Relaxed surfaces of EuZrSi2O7 (C2)

Miller indices refer to the conventional cell with roughly a = 7.0 Å, b = 8.7 Å, c = 4.7 Å, beta = 100.5°. A slab's termination, or an adsorbate's site, needn't be the most stable one. Unless it was free, the lattice is the bulk crystal's, which may come from another functional.

A (20-1) slab (8 Eu, 56 O, 16 Si and 8 Zr atoms, net moment 52 μB), relaxed in r2SCAN with the first 38 atoms held:
88
Lattice="6.9038 0 0 -2.6957 13.542 0 0 0 27.5921" pbc="T T F"
O 5.028 6.512 11.935
O 3.68 13.283 11.935
Si 2.578 1.046 12.267
Zr 6.121 1.804 12.28
O 1.363 2.101 12.306
O 5.993 3.967 12.254
Eu 1.432 4.503 12.28
Si 4.721 4.953 12.293
Si 1.231 7.817 12.267
Zr 4.773 8.575 12.28
O 0.015 8.872 12.306
O 4.646 10.738 12.254
Eu 0.084 11.274 12.28
Si 3.373 11.724 12.293
O 4.047 1.651 12.624
O 2.7 8.422 12.624
O 0.88 6.592 13.282
O -0.468 13.363 13.282
O 4.018 4.828 13.796
O 2.67 11.599 13.796
O 6.362 2.094 14.31
O 5.014 8.865 14.31
O 0.897 4.236 14.968
O -0.451 11.007 14.968
O 1.863 1.691 15.287
Eu 4.205 2.228 15.313
Si 0.59 2.677 15.326
Si 4.004 5.541 15.3
Zr 0.642 6.299 15.313
O 2.788 6.597 15.339
O 0.515 8.462 15.287
Eu 2.857 8.999 15.313
Si -0.758 9.448 15.326
Si 2.656 12.312 15.3
Zr -0.706 13.07 15.313
O 1.44 13.368 15.339
O 5.473 6.147 15.657
O 4.125 12.918 15.657
O -0.077 2.491 7.816
O 0.576 6.933 8.273
O -0.788 13.522 8.329
Eu 6.657 0.358 8.614
O 3.071 6.17 8.977
O 1.714 12.925 8.955
O 3.466 2.036 9.109
O 5.35 4.345 9.145
O 2.217 8.852 9.102
O 4.04 11.16 9.073
Si 3.119 0.411 9.234
Si -0.247 3.301 9.161
Eu 5.492 6.755 9.226
Si 1.82 7.248 9.196
Si -1.568 10.143 9.207
Zr 3.242 4.013 9.344
Zr 1.979 10.836 9.354
O 1.172 4.02 9.695
O -0.116 10.753 9.7
O 6.304 2.121 10.289
O 4.958 8.908 10.254
O 1.327 7.029 10.814
O 2.74 0.209 10.853
O 3.565 4.382 11.285
O 2.231 11.113 11.294
O 3.65 4.309 16.312
O 2.303 11.064 16.299
O -0.262 2.696 16.737
O -1.549 9.367 16.78
O 0.894 6.55 17.332
O -0.395 13.3 17.305
O 3.75 1.894 17.886
O 2.417 8.678 17.896
Zr 3.355 3.875 18.245
Zr 2.074 10.807 18.247
Si 3.383 0.349 18.439
Si -0.157 3.116 18.362
Eu -1.297 6.626 18.353
Si 2.021 7.156 18.384
Si -1.407 9.882 18.395
O 1.369 3.775 18.49
O 3.246 6.052 18.485
O 0.088 10.583 18.482
O 1.994 12.846 18.497
O 5.476 4.176 18.618
O 4.202 10.901 18.641
Eu -2.228 13.342 18.961
O -0.324 1.838 19.26
O -1.483 8.603 19.321
O 2.535 0.368 19.773

A (100) slab (3 Eu, 21 O, 6 Si and 3 Zr atoms, net moment 21 μB), relaxed in r2SCAN:
33
Lattice="4.6977 0 0 0 8.7587 0 0 0 27.3844" pbc="T T F"
O 2.824 2.531 8.01
Si 3.248 1.452 9.097
O 2.541 0.001 9.246
O 0.146 1.182 9.31
Eu 0.985 3.485 9.285
O 2.89 2.414 10.444
Zr 0.965 8.357 10.464
O 1.833 6.594 11.067
O 4.072 7.726 11.724
O 1.556 0.793 11.918
Si 2.275 2.283 11.957
O 1.169 3.457 11.968
Si 2.959 6.629 12.236
O 3.631 5.221 12.6
O 3.494 2.27 12.991
Eu 0 0.229 13.692
Zr 0 3.907 13.692
O 2.349 7.249 13.692
O 1.203 2.27 14.393
O 1.067 5.221 14.785
Si 1.739 6.629 15.148
Si 2.423 2.283 15.428
O 3.529 3.457 15.416
O 3.142 0.793 15.466
O 0.626 7.726 15.66
O 2.865 6.594 16.317
O 1.808 2.414 16.94
Zr 3.732 8.357 16.921
O 2.156 0.001 18.138
O 4.552 1.182 18.074
Eu 3.713 3.485 18.1
Si 1.449 1.452 18.287
O 1.874 2.531 19.375

A (20-1) slab (4 Eu, 28 O, 8 Si and 4 Zr atoms, net moment 26 μB), relaxed in r2SCAN with the first 20 atoms held:
44
Lattice="6.9038 0 0 1.3478 6.771 0 0 0 27.0784" pbc="T T F"
O 3.319 4.373 11.277
O 1.499 6.202 11.935
O 5.109 1.747 12.306
Eu 2.767 2.284 12.28
Si 6.382 2.733 12.267
Si 2.968 5.597 12.293
Zr 6.33 6.355 12.28
O 4.183 6.653 12.254
O 6.075 4.292 12.624
O 0.61 2.15 13.282
O 2.954 4.883 13.796
O 6.092 6.648 14.31
O 2.924 1.707 14.968
Si 4.393 1.102 15.326
Zr 0.851 1.86 15.313
O 5.609 2.157 15.287
O 0.978 4.023 15.339
Eu 5.54 4.559 15.313
Si 2.251 5.009 15.3
O 1.944 6.567 15.657
O 4.47 0.425 7.858
O 7.261 1.848 8.365
Eu 7.845 6.597 8.659
O 1.459 4.204 8.948
O 5.59 3.823 9.117
O 3.654 6.115 9.095
Si 3.58 0.428 9.173
Si 7.103 3.148 9.239
Zr 3.596 4.035 9.332
O 3.214 1.963 9.734
O 6.023 6.587 10.306
O 7.24 2.735 10.866
O 3.403 4.426 16.3
O 4.29 0.305 16.78
O 0.662 2.185 17.308
O 5.743 4.036 17.89
Zr 3.679 4.091 18.242
Eu 0.138 0.123 18.433
Si 3.798 0.513 18.392
O 3.42 2.121 18.495
Si 7.174 3.337 18.473
O 1.579 4.42 18.461
O 3.877 6.227 18.616
O 5.024 0.157 19.324

A (010) slab (3 Eu, 21 O, 6 Si and 3 Zr atoms, net moment 21 μB), relaxed in r2SCAN with the first 11 atoms held:
33
Lattice="4.6977 0 0 1.2442 6.8917 0 0 0 27.7108" pbc="T T F"
Eu 0.622 3.446 12.109
O 3.77 1.235 12.655
O 2.172 5.657 12.655
O 1.762 2.516 14.01
O 4.18 4.375 14.01
Si 2.965 1.448 14.055
Si 2.977 5.444 14.055
O 2.349 0 14.597
O 4.007 1.897 15.224
O 1.935 4.995 15.224
Zr 0.622 3.446 15.601
Eu 0 0 7.821
O 1.69 1.659 8.15
O 4.252 5.232 8.15
Si 2.367 1.922 9.564
Si 3.575 4.969 9.564
O 3.668 0.939 9.707
O 2.274 5.953 9.707
O 2.971 3.446 9.918
O 1.373 1.584 10.852
O 4.569 5.308 10.852
Zr 0 0 11.21
Eu 0 0 16.451
O 1.441 2.167 17.033
O 4.501 4.725 17.033
O 3.47 0.957 18.31
O 2.472 5.935 18.31
Si 2.253 2.052 18.458
Si 3.689 4.84 18.458
O 2.971 3.446 18.83
Zr 0 0 19.626
O 1.304 1.554 19.663
O 4.637 5.338 19.663

A (110) slab (2 Eu, 14 O, 4 Si and 2 Zr atoms, net moment 14 μB), relaxed in r2SCAN with the first 9 atoms held:
22
Lattice="4.6977 0 0 0.6221 5.5725 0 0 0 25.0951" pbc="T T F"
Si 2.977 1.446 10.873
Eu 1.244 4.253 11.24
O 4.18 0.749 11.685
O 1.935 2.087 11.949
O 2.384 5.172 13.146
O 4.392 3.315 13.315
Zr 0.622 1.425 13.4
Si 3.588 4.547 14.014
O 4.007 0.171 14.384
O 3.147 3.936 7.603
O 4.739 1.608 7.964
Zr 1.898 5.499 8.16
Si 4.159 3.039 8.489
O 0.679 4.076 8.861
O 2.227 0.384 9.879
O 3.467 2.756 9.985
O 1.279 1.966 15.181
O 3.035 3.988 15.441
Si 2.107 2.917 16.31
Eu 4.719 0.46 16.752
O 2.874 1.754 17.115
O 1.085 3.837 17.119

A (132) slab (7 Eu, 49 O, 14 Si and 7 Zr atoms, net moment 49 μB), relaxed in r2SCAN with the first 33 atoms held:
77
Lattice="7.7041 0 0 3.423 10.854 0 0 0 28.3749" pbc="T T F"
O 1.097 0.828 11.985
Eu 3.948 5.529 12.236
O 2.496 7.443 12.167
O 1.578 4.124 12.266
Si 8.026 5.149 12.418
Zr 2.481 2.244 12.568
Si 5.88 2.857 12.618
O 4.295 3.221 12.714
O 3.757 0.51 12.817
O 6.645 4.319 12.833
O 5.696 7.569 12.84
O 8.282 6.147 13.68
O 6.258 1.908 13.863
Eu 3.429 10.848 13.931
O 8.764 9.443 13.962
Si 7.507 10.468 14.114
Zr 9.667 7.564 14.264
Si 5.361 8.176 14.313
O 3.776 8.54 14.409
O 1.755 2.035 14.535
O 3.238 5.83 14.512
O 6.126 9.638 14.529
O 4.34 0.612 15.376
Eu 7.191 5.313 15.627
O 5.74 7.227 15.558
O 4.822 3.909 15.657
Si 3.566 4.934 15.809
Zr 5.725 2.029 15.959
Si 1.419 2.641 16.009
O 7.539 3.006 16.105
O 7.001 0.295 16.208
O 2.184 4.104 16.224
O 8.94 7.354 16.231
O 4.459 5.704 7.625
Eu 2.274 5.835 8.171
O 4.283 1.971 8.541
O 1.766 3.408 8.702
O 6.521 4.36 8.911
Si 5.158 5.233 8.965
Si 3.244 2.911 9.272
O 0.378 0.741 9.452
Zr 7.606 2.744 9.465
O 2.479 7.618 9.506
O 3.919 4.383 9.771
O 5.332 6.487 10.043
Eu 4.679 0.428 10.365
O 5.514 9.638 10.536
O 2.894 2.078 10.623
Si 4.253 10.671 10.694
O 8.24 8.831 10.82
Si 9.829 8.347 10.861
Zr 6.48 7.8 10.985
O 10.593 9.818 11.149
O 6.268 2.269 11.153
O 7.722 6.123 11.181
O 3.811 5.99 17.018
O 1.821 1.61 17.181
Zr 5.188 7.277 17.538
O 4.231 9.133 17.475
Eu 6.909 10.65 17.548
Si 10.731 10.257 17.564
Si 8.683 7.956 17.731
O 4.766 2.033 17.784
O 9.266 9.527 17.815
O 7.054 8.22 17.864
O 6.123 5.532 18.288
O 7.715 0.385 18.81
O 9.333 7.117 18.897
O 2.682 3.591 19.026
Zr 1.233 1.966 19.068
Si 4.014 2.648 19.109
O 7.674 3.491 19.16
Si 6.412 4.522 19.565
O 3.174 1.299 19.659
O 5.131 3.521 19.915
Eu 9.237 5.365 20.203
O 6.999 5.327 20.797
